Relaxed structures from a DFT study of these cases:
- bulk polar (Pca21) Hf0.5Zr0.5O2; ordered alloy, stress-free
- bulk fcc Rh; stress-free
- a shorted capacitor of polar (Pca21) Hf0.5Zr0.5O2 (001) between Rh(110) electrodes; 8 cation planes thick, ordered alloy, fcc Rh strained to fit the film, abrupt single-domain model

They can include metastable forms, forms that only their symmetry keeps from distorting, and reference structures, such as a clean host or a free molecule. Many lattices were held, and may come from another functional. Learned potentials proposed many of the starting structures, and made any amorphous part.

A periodic stack of film and electrode (24 Hf, 96 O, 56 Rh and 24 Zr atoms), relaxed in r2SCAN+rVV10 with its third lattice vector free:
200
Lattice="5.2453 0 0 0.0046 15.1053 0 -2.03 0.2748 30.7139" pbc="T T T"
Zr 2.363 7.917 0.044
Hf 4.986 9.999 0.141
Zr 2.371 12.841 0.065
O 3.293 0.97 0.629
O 0.647 1.659 0.554
O 3.267 6.115 0.633
O 0.612 6.809 0.663
O 3.217 11.058 0.684
O 0.578 11.787 0.683
O 1.266 4.122 0.988
O 3.924 3.672 1.165
O 3.914 13.755 1.334
O 1.263 14.175 1.3
O 3.894 8.705 1.37
O 1.254 9.146 1.379
Hf 0.068 2.682 2.401
Zr 2.671 5.071 2.433
Zr 2.72 0.03 2.558
Hf 0.087 7.736 2.583
Zr 2.71 10.123 2.602
Hf 0.086 12.773 2.554
O 1.846 1.774 3.089
O 4.485 1.026 3.192
O 4.441 6.023 3.159
O 1.841 6.765 3.193
O 4.498 11.064 3.236
O 1.861 11.854 3.204
O 1.094 4.083 3.641
O 3.745 3.687 3.696
O 3.79 8.708 3.837
O 1.147 9.123 3.84
O 3.796 13.754 3.812
O 1.149 14.179 3.8
Zr 2.362 2.712 4.99
Hf -0.272 5.031 4.988
Zr 2.362 7.738 5.091
Hf -0.256 10.07 5.099
Zr 2.368 12.791 5.093
Hf -0.254 15.117 5.063
O 3.198 0.979 5.658
O 0.591 1.735 5.687
O 3.226 6.001 5.681
O 0.568 6.754 5.701
O 3.207 11.04 5.708
O 0.584 11.806 5.736
O 1.287 4.093 6.233
O 3.929 3.662 6.254
O 3.921 8.703 6.344
O 1.279 9.116 6.341
O 3.928 13.752 6.325
O 1.279 14.168 6.322
Hf 0.083 2.724 7.537
Zr 2.702 5.052 7.55
Hf 0.08 7.744 7.589
Zr 2.702 10.09 7.609
Hf 0.082 12.793 7.591
Zr 2.705 15.14 7.585
O 4.49 1.003 8.21
O 1.853 1.772 8.19
O 4.476 6.025 8.229
O 1.862 6.792 8.196
O 4.49 11.064 8.243
O 1.862 11.839 8.216
O 3.783 3.671 8.801
O 1.136 4.1 8.797
O 3.789 13.754 8.837
O 1.146 14.173 8.838
O 3.789 8.706 8.851
O 1.141 9.124 8.851
Zr 2.36 2.714 10.087
Hf -0.266 5.043 10.081
Zr 2.363 7.74 10.116
Hf -0.261 10.075 10.111
Zr 2.367 12.785 10.11
Hf -0.258 15.122 10.096
O 3.192 0.958 10.693
O 0.569 1.754 10.721
O 3.2 5.988 10.71
O 0.565 6.782 10.727
O 3.2 11.028 10.715
O 0.572 11.819 10.732
O 3.92 3.664 11.345
O 1.275 4.102 11.343
O 3.919 8.698 11.372
O 1.277 9.133 11.371
O 3.927 13.739 11.36
O 1.278 14.172 11.357
Hf 0.089 2.719 12.599
Zr 2.709 5.061 12.617
Hf 0.095 7.757 12.613
Zr 2.717 10.11 12.631
Hf 0.096 12.77 12.605
Zr 2.719 15.128 12.612
O -0.718 0.944 13.175
O 1.902 1.807 13.159
O -0.716 5.987 13.196
O 1.9 6.844 13.167
O -0.703 11.004 13.195
O 1.91 11.89 13.171
O 3.81 3.652 13.884
O 1.159 4.109 13.887
O 3.812 8.686 13.903
O 1.169 9.156 13.905
O 3.817 13.705 13.891
O 1.165 14.178 13.889
Zr 2.366 2.676 15.095
Hf -0.269 5.082 15.097
Zr 2.336 7.762 15.128
Hf -0.292 10.041 15.133
Zr 2.336 12.823 15.136
Hf -0.293 15.086 15.098
O 3.114 0.854 15.531
O 0.478 1.807 15.53
O 3.101 5.919 15.522
O 3.138 10.991 15.53
O 0.489 6.894 15.576
O 0.516 11.862 15.566
O 3.86 3.62 16.428
O 1.203 4.151 16.432
O 3.823 8.646 16.479
O 1.205 9.158 16.469
O 3.857 13.725 16.464
O 1.174 14.246 16.462
Hf 0.116 2.617 17.411
Zr 2.73 5.108 17.471
Zr 2.679 10.239 17.524
Hf 0.075 12.662 17.501
Hf 0.096 7.744 17.618
Zr 2.711 15.132 17.645
O 1.995 1.927 17.705
O -0.654 5.883 17.72
O -0.606 10.784 17.843
O 2.025 12.16 17.836
O -0.72 0.883 17.936
O 1.909 6.894 17.916
Rh -0.749 9.634 19.662
Rh 1.867 13.337 19.663
Rh -0.824 1.969 19.823
Rh 1.829 2.032 19.799
Rh -0.795 5.833 19.805
Rh 1.802 5.892 19.823
Rh 1.819 9.577 19.852
Rh -0.793 13.415 19.857
Rh 0.495 3.943 21.024
Rh 3.119 3.919 21.012
Rh 3.139 7.746 21.059
Rh 0.496 7.76 21.086
Rh 0.519 11.493 21.067
Rh 3.146 11.497 21.075
Rh 0.516 15.228 21.08
Rh 3.117 15.214 21.11
Rh -0.808 2.058 22.433
Rh 1.809 2.055 22.38
Rh -0.813 5.815 22.38
Rh 1.815 5.819 22.419
Rh -0.803 9.624 22.384
Rh 1.815 13.356 22.411
Rh 1.828 9.603 22.502
Rh -0.798 13.39 22.53
Rh 0.509 3.933 23.774
Rh 3.131 3.945 23.774
Rh 0.5 7.688 23.785
Rh 3.127 7.691 23.773
Rh 0.507 11.488 23.792
Rh 3.133 11.481 23.795
Rh 0.519 15.285 23.811
Rh 3.13 15.289 23.811
Rh -0.794 2.074 25.15
Rh -0.805 5.838 25.134
Rh -0.808 9.548 25.117
Rh 1.82 13.392 25.136
Rh 1.823 2.064 25.157
Rh 1.817 5.829 25.155
Rh 1.815 9.536 25.154
Rh -0.795 13.423 25.186
Rh 0.492 11.464 26.438
Rh 3.125 11.487 26.439
Rh 0.503 3.954 26.472
Rh 3.131 3.97 26.482
Rh 3.169 15.328 26.547
Rh 0.483 7.656 26.578
Rh 3.12 7.657 26.577
Rh 0.521 15.327 26.627
Rh -0.829 9.644 27.69
Rh 1.794 9.664 27.728
Rh 1.813 13.201 27.743
Rh -0.829 13.298 27.786
Rh -0.77 2.251 27.916
Rh -0.868 5.758 27.923
Rh 1.752 5.796 27.861
O 1.922 0.785 28.002
Rh 1.815 2.625 28.408
O 1.583 4.43 29.395
O -0.852 14.348 29.498
O 1.756 9.084 29.61
O -0.873 9.468 29.643
O 1.827 13.82 29.621
Zr 0.391 2.905 30.655
Hf 2.894 5.417 30.682
Hf 2.99 15.213 30.688
